Relaxed structures: F-43m CuBr(111)B on R-3c Al2O3(0001)

4 cells of CuBr(111)B on 3 of Al2O3(0001), with [1-10] along [10-10]; the film is strained by +3.4% and +3.4% in the plane and −3.3% along its normal. The learned potential PET-MAD placed the film on the substrate, for up to three pairs of terminations. DFT then relaxed up to 6 Å on each side of the interface, with the rest of the substrate held and the rest of the film rigid, and the same atoms of each slab alone.

The interface (48 Al, 28 Br, 28 Cu and 72 O atoms), relaxed in r2SCAN+rVV10:
176
Lattice="0 8.2256 0 -7.1236 -4.1128 0 0 0 50.4" pbc="T T F"
Al -2.374 -1.37 6.586
Al -4.748 2.742 6.586
Al 0.001 2.742 6.586
O -6.32 -2.845 6.778
O -4.053 -1.332 6.778
O -6.249 0.062 6.778
O -1.5 0.062 6.778
O -3.945 1.268 6.778
O -6.427 2.781 6.778
O -1.678 2.781 6.778
O -3.874 4.175 6.778
O -1.571 5.381 6.778
Al -2.374 1.37 7.661
Al -4.749 5.483 7.661
Al 0 5.483 7.661
Al -4.749 0 7.924
Al 0 0 7.924
Al -2.374 4.112 7.924
O -5.489 -1.463 8.924
O -3.112 0.089 8.925
O -5.646 1.371 8.926
O -0.896 1.371 8.926
O -3.115 2.649 8.924
O -5.486 4.202 8.925
O -0.737 4.202 8.925
O -3.271 5.484 8.926
O -0.74 6.762 8.924
Al -4.749 2.741 9.8
Al 0 2.741 9.8
Al -2.374 6.854 9.8
Al -4.749 -2.742 10.257
Al -2.375 1.371 10.257
Al 0 5.484 10.257
O -6.396 -2.631 11.102
O -3.829 -1.371 11.102
O -6.396 -0.111 11.102
O -1.647 -0.111 11.102
O -4.022 1.482 11.102
O -6.203 2.742 11.102
O -1.454 2.742 11.102
O -4.022 4.001 11.102
O -1.647 5.595 11.102
Al -4.749 0 11.94
Al 0 0 11.94
Al -2.374 4.113 11.94
Al -2.374 -1.371 12.423
Al -4.749 2.742 12.423
Al 0 2.742 12.423
O -5.476 -1.259 13.261
O -3.295 0 13.261
O -5.476 1.26 13.261
O -0.727 1.259 13.261
O -3.102 2.853 13.261
O -5.669 4.113 13.261
O -0.92 4.113 13.261
O -3.102 5.372 13.261
O -0.727 6.966 13.261
Al -4.749 -2.742 14.099
Al -2.374 1.371 14.099
Al 0 5.484 14.099
Al -4.749 0 14.581
Al 0 0 14.581
Al -2.374 4.113 14.581
O -6.203 -2.742 15.42
O -4.022 -1.482 15.42
O -6.396 0.111 15.42
O -1.647 0.111 15.42
O -3.829 1.371 15.42
O -6.396 2.63 15.42
O -1.647 2.631 15.42
O -4.022 4.224 15.42
O -1.454 5.484 15.42
Al -2.374 -1.371 16.258
Al -4.749 2.742 16.258
Al 0 2.742 16.258
Al -4.749 -2.742 16.74
Al -2.374 1.371 16.74
Al 0 5.484 16.74
O -5.669 -1.371 17.578
O -3.102 -0.111 17.578
O -5.476 1.482 17.578
O -0.727 1.482 17.578
O -3.295 2.742 17.578
O -5.476 4.001 17.578
O -0.727 4.001 17.578
O -3.102 5.595 17.578
O -0.92 6.855 17.578
Al -4.746 -0.004 18.42
Al -7.122 4.113 18.409
Al -2.378 4.118 18.419
Al -7.117 -1.363 18.88
Al -4.758 2.744 18.895
Al -2.372 6.843 18.898
O -6.397 -2.827 19.747
O -1.477 0.011 19.739
O -6.403 2.833 19.735
O -3.842 4.108 19.75
O -4.008 -1.266 19.764
O -6.224 0.007 19.763
O -4.003 1.262 19.754
O -1.642 2.834 19.755
O -1.633 5.374 19.752
Al -2.373 1.37 20.64
Al -4.746 5.484 20.743
Al 0 5.492 20.757
Al -4.744 0.006 21.029
Al -2.389 4.108 21.022
Al -0.009 8.217 20.995
O -5.57 4.23 21.847
O -5.438 -1.409 21.887
O -5.6 1.328 21.912
O -0.893 1.331 21.897
O -3.124 2.665 21.919
O -0.819 4.208 21.922
O -3.259 5.404 21.902
O -0.704 6.822 21.886
O -3.132 0.043 21.958
Al -7.102 -1.356 22.143
Al -4.811 2.791 22.323
Al -2.338 6.753 22.369
Cu -2.512 1.201 23.41
Br -5.29 3.357 24.848
Br -1.912 6.087 24.875
Br -5.397 -0.52 24.966
Br -1.645 2.113 25.29
Cu -3.152 0.189 25.52
Cu -6.768 1.371 25.534
Cu -3.132 4.151 25.678
Cu -5.289 -2.69 26.021
Br -3.064 -0.314 27.995
Br -6.622 1.673 27.992
Br -6.627 -2.512 28.08
Br -3.019 3.781 28.128
Cu -4.251 -2.379 28.525
Cu -4.26 1.725 28.68
Cu -0.595 3.718 28.682
Cu -0.738 7.769 28.698
Br -4.236 -2.417 31.136
Br -0.674 -0.361 31.136
Br -4.236 1.696 31.136
Br -0.674 3.752 31.136
Cu -5.424 -0.363 31.822
Cu -1.863 1.694 31.822
Cu -5.424 3.75 31.822
Cu -1.863 5.806 31.822
Br -5.423 -0.361 34.276
Br -1.862 1.696 34.276
Br -5.423 3.752 34.276
Br -1.862 5.808 34.276
Cu -6.612 -2.419 34.962
Cu -3.05 -0.363 34.962
Cu -6.612 1.693 34.962
Cu -3.05 3.75 34.962
Br -6.611 -2.417 37.416
Br -3.049 -0.361 37.416
Br -6.611 1.696 37.416
Br -3.049 3.752 37.416
Cu -4.237 -2.419 38.102
Cu -0.675 -0.363 38.102
Cu -4.237 1.693 38.102
Cu -0.675 3.75 38.102
Br -0.668 3.75 40.513
Br -4.212 -2.385 40.553
Br -0.71 -0.359 40.553
Br -4.216 1.673 40.553
Cu -5.433 3.763 41.252
Cu -5.511 -0.353 41.447
Cu -1.81 5.723 41.448
Cu -1.819 1.782 41.458
Cu -6.652 -2.346 43.369
Cu -6.677 1.543 43.36
Cu -2.9 3.73 43.376
Br -5.405 3.718 43.692
Br -5.353 -0.39 43.825
Br -1.868 1.626 43.835
Br -1.886 5.845 43.827

The strained slab of F-43m CuBr(111)B alone (28 Br and 28 Cu atoms), relaxed in r2SCAN+rVV10:
56
Lattice="0 8.2256 0 -7.1236 -4.1128 0 0 0 33.6" pbc="T T F"
Br -5.281 -0.183 7.264
Br -5.344 3.876 7.258
Br -1.752 6.031 7.306
Br -1.741 1.893 7.513
Cu -0.586 3.917 7.745
Cu -6.318 -2.3 8.143
Cu -6.409 1.907 8.126
Cu -3.093 4.094 8.144
Cu -3.827 -1.693 8.581
Br -3.013 -0.299 10.492
Br -6.598 1.72 10.54
Br -6.605 -2.414 10.592
Br -3.061 3.76 10.591
Cu -4.197 -2.34 11.055
Cu -0.672 3.776 11.105
Cu -0.674 -0.359 11.192
Cu -4.237 1.69 11.191
Br -4.229 -2.397 13.632
Br -0.667 -0.341 13.632
Br -4.229 1.716 13.632
Br -0.667 3.772 13.632
Cu -5.417 -0.343 14.317
Cu -1.855 1.714 14.317
Cu -5.417 3.77 14.317
Cu -1.855 5.827 14.317
Br -5.416 -0.341 16.772
Br -1.854 1.716 16.772
Br -5.416 3.772 16.772
Br -1.854 5.829 16.772
Cu -6.604 -2.399 17.457
Cu -3.042 -0.343 17.457
Cu -6.604 1.714 17.457
Cu -3.042 3.77 17.457
Br -6.603 -2.397 19.912
Br -3.041 -0.341 19.912
Br -6.603 1.716 19.912
Br -3.041 3.772 19.912
Cu -4.229 -2.399 20.598
Cu -0.668 -0.343 20.598
Cu -4.229 1.714 20.598
Cu -0.668 3.77 20.598
Br -4.204 -2.365 23.048
Br -0.702 -0.339 23.048
Br -4.208 1.693 23.049
Br -0.66 3.77 23.008
Cu -5.425 3.783 23.747
Cu -5.503 -0.333 23.942
Cu -1.803 5.743 23.944
Cu -1.811 1.802 23.953
Cu -6.644 -2.326 25.864
Cu -6.669 1.563 25.855
Cu -2.892 3.75 25.871
Br -5.397 3.738 26.187
Br -5.346 -0.37 26.321
Br -1.861 1.646 26.33
Br -1.879 5.865 26.322

The interface (48 Al, 28 Br, 28 Cu and 72 O atoms), relaxed in r2SCAN+rVV10:
176
Lattice="0 8.2256 0 -7.1236 -4.1128 0 0 0 53.76" pbc="T T F"
Al -2.374 -1.37 6.786
Al -4.748 2.742 6.786
Al 0.001 2.742 6.786
O -6.32 -2.845 6.979
O -4.053 -1.332 6.978
O -6.249 0.062 6.978
O -1.5 0.062 6.978
O -3.945 1.268 6.979
O -6.427 2.781 6.978
O -1.678 2.781 6.978
O -3.874 4.175 6.978
O -1.571 5.381 6.979
Al -2.374 1.37 7.861
Al -4.749 5.483 7.861
Al 0 5.483 7.861
Al -4.749 0 8.124
Al 0 0 8.124
Al -2.374 4.112 8.124
O -5.489 -1.463 9.125
O -3.112 0.089 9.125
O -5.646 1.371 9.126
O -0.896 1.371 9.126
O -3.115 2.649 9.125
O -5.486 4.202 9.125
O -0.737 4.202 9.125
O -3.271 5.484 9.126
O -0.74 6.762 9.125
Al -4.749 2.741 10
Al 0 2.741 10
Al -2.374 6.854 10
Al -4.749 -2.742 10.457
Al -2.375 1.371 10.457
Al 0 5.484 10.457
O -6.396 -2.631 11.302
O -3.829 -1.371 11.302
O -6.396 -0.111 11.302
O -1.647 -0.111 11.302
O -4.022 1.482 11.302
O -6.203 2.742 11.302
O -1.454 2.742 11.302
O -4.022 4.001 11.302
O -1.647 5.595 11.302
Al -4.749 0 12.14
Al 0 0 12.14
Al -2.374 4.113 12.14
Al -2.374 -1.371 12.623
Al -4.749 2.742 12.623
Al 0 2.742 12.623
O -5.476 -1.259 13.461
O -3.295 0 13.461
O -5.476 1.26 13.461
O -0.727 1.259 13.461
O -3.102 2.853 13.461
O -5.669 4.113 13.461
O -0.92 4.113 13.461
O -3.102 5.372 13.461
O -0.727 6.966 13.461
Al -4.749 -2.742 14.299
Al -2.374 1.371 14.299
Al 0 5.484 14.299
Al -4.749 0 14.782
Al 0 0 14.782
Al -2.374 4.113 14.782
O -6.203 -2.742 15.62
O -4.022 -1.482 15.62
O -6.396 0.111 15.62
O -1.647 0.111 15.62
O -3.829 1.371 15.62
O -6.396 2.63 15.62
O -1.647 2.631 15.62
O -4.022 4.224 15.62
O -1.454 5.484 15.62
Al -2.374 -1.371 16.458
Al -4.749 2.742 16.458
Al 0 2.742 16.458
Al -4.749 -2.742 16.94
Al -2.374 1.371 16.94
Al 0 5.484 16.94
O -5.669 -1.371 17.779
O -3.102 -0.111 17.779
O -5.476 1.482 17.779
O -0.727 1.482 17.779
O -3.295 2.742 17.779
O -5.476 4.001 17.779
O -0.727 4.001 17.779
O -3.102 5.595 17.779
O -0.92 6.855 17.779
Al -4.748 0.002 18.625
Al -0.002 0 18.625
Al -2.374 4.111 18.625
Al -7.121 -1.37 19.087
Al -4.752 2.743 19.087
Al -2.375 6.852 19.087
O -1.473 -0.002 19.946
O -4.015 1.277 19.945
O -1.636 2.839 19.946
O -6.383 -2.836 19.956
O -4.014 -1.281 19.956
O -6.227 0.002 19.966
O -6.386 2.832 19.966
O -3.851 4.117 19.956
O -1.634 5.391 19.966
Al -2.375 1.371 20.936
Al -4.749 -2.742 20.956
Al 0 5.484 20.978
Al -4.753 0.006 21.219
Al -2.368 4.113 21.219
Al -0.003 8.219 21.219
O -5.44 -1.407 22.115
O -3.179 0.112 22.079
O -5.615 1.314 22.125
O -0.881 1.303 22.08
O -3.063 2.698 22.08
O -5.559 4.217 22.116
O -0.803 4.205 22.123
O -3.248 5.415 22.116
O -0.705 6.818 22.124
Al -2.388 -1.363 22.331
Al -4.736 2.749 22.333
Al 0 2.726 22.333
Br -7.005 -1.981 25.012
Br -2.97 -1.159 25.012
Br -4.276 3.153 25.013
Cu -4.748 -2.741 25.506
Cu -1.276 0.419 25.87
Cu -3.75 0.901 25.88
Cu -2.096 2.799 25.873
Br -4.752 -2.736 28.03
Br -4.824 1.187 28.08
Br -1.317 3.586 28.078
Br -0.988 7.57 28.075
Cu -2.371 1.371 28.205
Cu -6.129 -0.859 28.744
Cu -5.673 3.364 28.749
Cu -2.443 5.751 28.748
Br -5.943 -0.694 31.157
Br -2.382 1.362 31.157
Br -5.943 3.419 31.157
Br -2.382 5.475 31.157
Cu -3.57 -0.696 31.842
Cu -0.008 1.36 31.842
Cu -3.57 3.416 31.842
Cu -0.008 5.473 31.842
Br -3.569 -0.694 34.297
Br -0.007 1.362 34.297
Br -3.569 3.419 34.297
Br -0.007 5.475 34.297
Cu -4.757 1.36 34.983
Cu -1.195 3.416 34.983
Cu -4.757 5.473 34.983
Cu -1.195 7.529 34.983
Br -4.756 1.362 37.437
Br -1.194 3.419 37.437
Br -4.756 5.475 37.437
Br -1.194 7.531 37.437
Cu -5.944 -0.696 38.123
Cu -2.382 1.36 38.123
Cu -5.944 3.416 38.123
Cu -2.382 5.473 38.123
Br -5.943 -0.694 40.577
Br -2.382 1.362 40.577
Br -5.943 3.419 40.577
Br -2.382 5.475 40.577
Cu -3.586 3.578 41.445
Cu -7.04 -2.651 41.478
Cu -3.462 -0.547 41.554
Cu -7.035 1.485 41.57
Cu -5.127 0.694 43.234
Cu -5.144 4.914 43.181
Cu -1.435 6.942 43.217
Br -0.386 0.8 43.736
Br -3.959 2.792 43.718
Br -3.871 -1.337 43.805
Br -0.352 4.869 43.809
Cu -2.018 2.728 44.998
Br -0.893 2.843 46.91

The strained slab of F-43m CuBr(111)B alone (28 Br and 28 Cu atoms), relaxed in r2SCAN+rVV10:
56
Lattice="0 8.2256 0 -7.1236 -4.1128 0 0 0 35.84" pbc="T T F"
Br -3.598 -0.753 6.845
Br -7.052 -2.725 6.854
Br -3.624 3.497 6.851
Cu -4.753 -2.731 7.686
Cu -1.642 0.107 7.921
Cu -3.853 1.365 7.916
Cu -1.659 2.654 7.913
Br -4.759 -2.731 10.124
Br -4.837 1.381 10.138
Br -1.16 3.498 10.141
Br -1.158 7.483 10.145
Cu -2.388 1.375 10.236
Cu -5.919 -0.719 10.807
Cu -5.916 3.487 10.809
Cu -2.435 5.488 10.807
Br -5.949 -0.688 13.242
Br -2.387 1.369 13.242
Br -5.949 3.425 13.242
Br -2.387 5.481 13.242
Cu -3.575 -0.69 13.928
Cu -0.013 1.366 13.928
Cu -3.575 3.423 13.928
Cu -0.013 5.479 13.928
Br -3.574 -0.688 16.382
Br -0.012 1.369 16.382
Br -3.574 3.425 16.382
Br -0.012 5.481 16.382
Cu -4.762 -2.747 17.068
Cu -1.2 -0.69 17.068
Cu -4.762 1.366 17.068
Cu -1.2 3.423 17.068
Br -4.761 -2.744 19.522
Br -1.2 -0.688 19.522
Br -4.761 1.369 19.522
Br -1.2 3.425 19.522
Cu -5.95 -0.69 20.208
Cu -2.388 1.366 20.208
Cu -5.95 3.423 20.208
Cu -2.388 5.479 20.208
Br -5.949 -0.688 22.662
Br -2.387 1.369 22.662
Br -5.949 3.425 22.662
Br -2.387 5.481 22.662
Cu -3.591 3.584 23.531
Cu -7.045 -2.645 23.564
Cu -3.467 -0.541 23.639
Cu -7.041 1.492 23.655
Cu -5.133 0.701 25.319
Cu -5.149 4.92 25.266
Cu -1.44 6.949 25.303
Br -0.391 0.806 25.822
Br -3.964 2.799 25.803
Br -3.876 -1.33 25.891
Br -0.357 4.875 25.894
Cu -2.024 2.734 27.084
Br -0.899 2.849 28.995
